Relaxed crystal structures

Ag3B6O10I (R3m), relaxed in r2SCAN:
{"group": "R3m", "cell": {"a": 9.85, "c": 8.65}, "sites": [["Ag", "9b", 0.8128, 0.1872, 0.69], ["I", "3a", 0, 0, 0.5497], ["B", "9b", 0.9124, 0.0876, 0.0079], ["B", "9b", 0.1548, 0.8452, 0.8985], ["O", "3a", 0, 0, -0.0133], ["O", "18c", 0.241, 0.2397, 0.9315], ["O", "9b", 0.8955, 0.1045, 0.1714]]}

KBS3 (Cc), relaxed in r2SCAN:
{"group": "Cc", "cell": {"a": 7.424, "b": 11.477, "c": 5.811, "beta": 115.13}, "sites": [["K", "4a", 0.731, 0.1663, 0.183], ["B", "4a", 0.1991, 0.0209, 0.0697], ["S", "4a", 0.0419, 0.0526, 0.7195], ["S", "4a", 0.4309, 0.9255, 0.109], ["S", "4a", 0.3074, 0.1601, 0.2604]]}

Cd2B5O9I·H2O (P1), relaxed in r2SCAN:
{"group": "P1", "cell": {"a": 6.28, "b": 6.577, "c": 6.647, "alpha": 73.11, "beta": 62.13, "gamma": 61.35}, "sites": [["Cd", "1a", 0, 0, 0], ["Cd", "1a", 0.0918, 0.5667, 0.5812], ["H", "1a", 0.7399, 0.5, 0.0363], ["H", "1a", 1.0152, 0.4057, 0.0518], ["B", "1a", 0.0416, 0.0993, 0.5422], ["B", "1a", 0.3963, 1.001, 0.1546], ["B", "1a", 0.5065, 0.8738, 0.4885], ["B", "1a", 0.6283, 0.4271, 0.5636], ["B", "1a", 0.6319, 0.0261, 0.7055], ["O", "1a", 0.1392, 0.0429, 0.3075], ["O", "1a", 0.25, 0.0481, 0.6071], ["O", "1a", 0.4341, 1.0086, 0.9349], ["O", "1a", 0.4757, 0.6527, 0.521], ["O", "1a", 0.5234, 0.2707, 0.6051], ["O", "1a", 0.5905, 0.9441, 0.2308], ["O", "1a", 0.693, 0.8541, 0.5664], ["O", "1a", 0.8738, 0.3527, 0.5596], ["O", "1a", 0.8845, 0.9693, 0.7137], ["O", "1a", 0.9275, 0.4018, 0.9646], ["I", "1a", 0.3042, 0.5321, 0.1031]]}

Cd2B5O9I·H2O (P1), relaxed in PBEsol:
{"group": "P1", "cell": {"a": 6.26, "b": 6.561, "c": 6.659, "alpha": 72.82, "beta": 62.18, "gamma": 61.52}, "sites": [["Cd", "1a", 0, 0, 0], ["Cd", "1a", 0.0842, 0.5733, 0.5842], ["H", "1a", 0.7256, 0.4957, 0.0324], ["H", "1a", -0.0004, 0.4115, 0.058], ["B", "1a", 0.0345, 0.1053, 0.5459], ["B", "1a", 0.3892, 0.006, 0.1602], ["B", "1a", 0.4994, 0.8795, 0.4928], ["B", "1a", 0.6192, 0.4326, 0.5698], ["B", "1a", 0.6241, 0.0299, 0.7118], ["O", "1a", 0.1311, 0.0485, 0.3124], ["O", "1a", 0.244, 0.0549, 0.6103], ["O", "1a", 0.4275, 0.0091, 0.941], ["O", "1a", 0.4647, 0.659, 0.5279], ["O", "1a", 0.5132, 0.2755, 0.6131], ["O", "1a", 0.5848, 0.9502, 0.2359], ["O", "1a", 0.6864, 0.8582, 0.5725], ["O", "1a", 0.8676, 0.359, 0.5617], ["O", "1a", 0.8778, 0.9738, 0.7193], ["O", "1a", 0.9191, 0.4026, 0.9645], ["I", "1a", 0.2928, 0.5353, 0.1103]]}

Hg2B5O9Cl·H2O (P1), relaxed in PBEsol:
{"group": "P1", "cell": {"a": 6.414, "b": 6.673, "c": 6.75, "alpha": 67.62, "beta": 60.66, "gamma": 59.44}, "sites": [["Hg", "1a", 0, 0, 0], ["Hg", "1a", 0.0595, 0.622, 0.611], ["H", "1a", 0.6919, 0.4937, 0.0786], ["H", "1a", 0.9616, 0.3449, 0.132], ["B", "1a", 0.0201, 0.1953, 0.5381], ["B", "1a", 0.3813, 0.0861, 0.1587], ["B", "1a", 0.4771, 0.9635, 0.507], ["B", "1a", 0.5924, 0.5193, 0.5819], ["B", "1a", 0.6155, 0.1029, 0.7118], ["O", "1a", 0.1192, 0.1629, 0.3], ["O", "1a", 0.2236, 0.1459, 0.6077], ["O", "1a", 0.4339, 0.0692, 0.9448], ["O", "1a", 0.4274, 0.7488, 0.5748], ["O", "1a", 0.4985, 0.3607, 0.6099], ["O", "1a", 0.5663, 1.0243, 0.2454], ["O", "1a", 0.6666, 0.9442, 0.5772], ["O", "1a", 0.8437, 0.4434, 0.5576], ["O", "1a", 0.8741, 1.0447, 0.7046], ["O", "1a", 0.8837, 0.4096, 1.0086], ["Cl", "1a", 0.2795, 0.6246, 0.1629]]}

Cd2B5O9At·H2O (P1), relaxed in r2SCAN:
{"group": "P1", "cell": {"a": 6.321, "b": 6.611, "c": 6.675, "alpha": 73, "beta": 62.06, "gamma": 61.25}, "sites": [["Cd", "1a", 0, 0, 0], ["Cd", "1a", 0.0907, 0.5712, 0.5879], ["H", "1a", 0.7623, 0.4977, 0.048], ["H", "1a", 1.0474, 0.3843, 0.0438], ["B", "1a", 0.0469, 0.0992, 0.5433], ["B", "1a", 0.4017, 1.0003, 0.1576], ["B", "1a", 0.5096, 0.8731, 0.4932], ["B", "1a", 0.6337, 0.4264, 0.5663], ["B", "1a", 0.6359, 0.0277, 0.7077], ["O", "1a", 0.1454, 0.0438, 0.3093], ["O", "1a", 0.2533, 0.0471, 0.6097], ["O", "1a", 0.4404, 1.0117, 0.9377], ["O", "1a", 0.4811, 0.652, 0.5268], ["O", "1a", 0.5292, 0.2709, 0.6074], ["O", "1a", 0.5944, 0.9413, 0.2351], ["O", "1a", 0.6937, 0.8561, 0.5712], ["O", "1a", 0.8787, 0.3513, 0.5615], ["O", "1a", 0.8897, 0.9689, 0.7134], ["O", "1a", 0.9437, 0.3958, 0.965], ["At", "1a", 0.3197, 0.5292, 0.105]]}

Cd2B5O9At·H2O (P1), relaxed in r2SCAN:
{"group": "P1", "cell": {"a": 6.445, "b": 6.659, "c": 6.688, "alpha": 72.61, "beta": 61.66, "gamma": 60.57}, "sites": [["Cd", "1a", 0, 0.01, 0], ["Cd", "1a", 0.1044, 0.5927, 0.5809], ["H", "1a", 0.9454, 0.4626, 0.0712], ["H", "1a", 0.2132, 0.2751, 0.9263], ["B", "1a", 0.0805, 0.1271, 0.5351], ["B", "1a", 0.4325, 0.0359, 0.152], ["B", "1a", 0.5346, 0.9001, 0.4954], ["B", "1a", 0.6677, 0.4554, 0.5561], ["B", "1a", 0.6729, 0.0615, 0.6919], ["O", "1a", 0.1817, 0.0777, 0.3006], ["O", "1a", 0.2787, 0.0741, 0.6092], ["O", "1a", 0.4727, 0.0683, 0.9272], ["O", "1a", 0.5145, 0.6813, 0.5252], ["O", "1a", 0.5753, 0.298, 0.5828], ["O", "1a", 0.6214, -0.0307, 0.2323], ["O", "1a", 0.7163, 0.8862, 0.5705], ["O", "1a", 0.9078, 0.3783, 0.5568], ["O", "1a", 0.9249, -0.0065, 0.6979], ["O", "1a", 0.0297, 0.3817, 0.9363], ["At", "1a", 0.3741, 0.5704, 0.0972]]}

Cd2B5O9At·H2O (P1), relaxed in r2SCAN:
{"group": "P1", "cell": {"a": 6.343, "b": 6.76, "c": 6.757, "alpha": 68.73, "beta": 60.84, "gamma": 61.86}, "sites": [["Cd", "1a", 0, 0, 0], ["Cd", "1a", 0.0928, 0.666, 0.5744], ["H", "1a", 0.3157, 0.554, 0.1251], ["H", "1a", 0.0344, 0.5351, 0.2951], ["B", "1a", 0.033, 0.1288, 0.5301], ["B", "1a", 0.3878, 0.0128, 0.1567], ["B", "1a", 0.4914, 0.9214, 0.4903], ["B", "1a", 0.6232, 0.4616, 0.5581], ["B", "1a", 0.6088, 0.0678, 0.7084], ["O", "1a", 0.1396, 0.0346, 0.3194], ["O", "1a", 0.2357, 0.0797, 0.599], ["O", "1a", 0.4222, 0.0146, 0.9413], ["O", "1a", 0.4677, 0.6875, 0.5571], ["O", "1a", 0.4966, 0.3166, 0.6277], ["O", "1a", 0.5724, 0.9804, 0.2293], ["O", "1a", 0.6725, 0.9232, 0.5551], ["O", "1a", 0.8879, 0.3804, 0.4927], ["O", "1a", 0.8573, 1.0166, 0.7194], ["O", "1a", 0.1356, 0.6415, 0.2119], ["At", "1a", 0.7847, 0.4719, 0.0139]]}
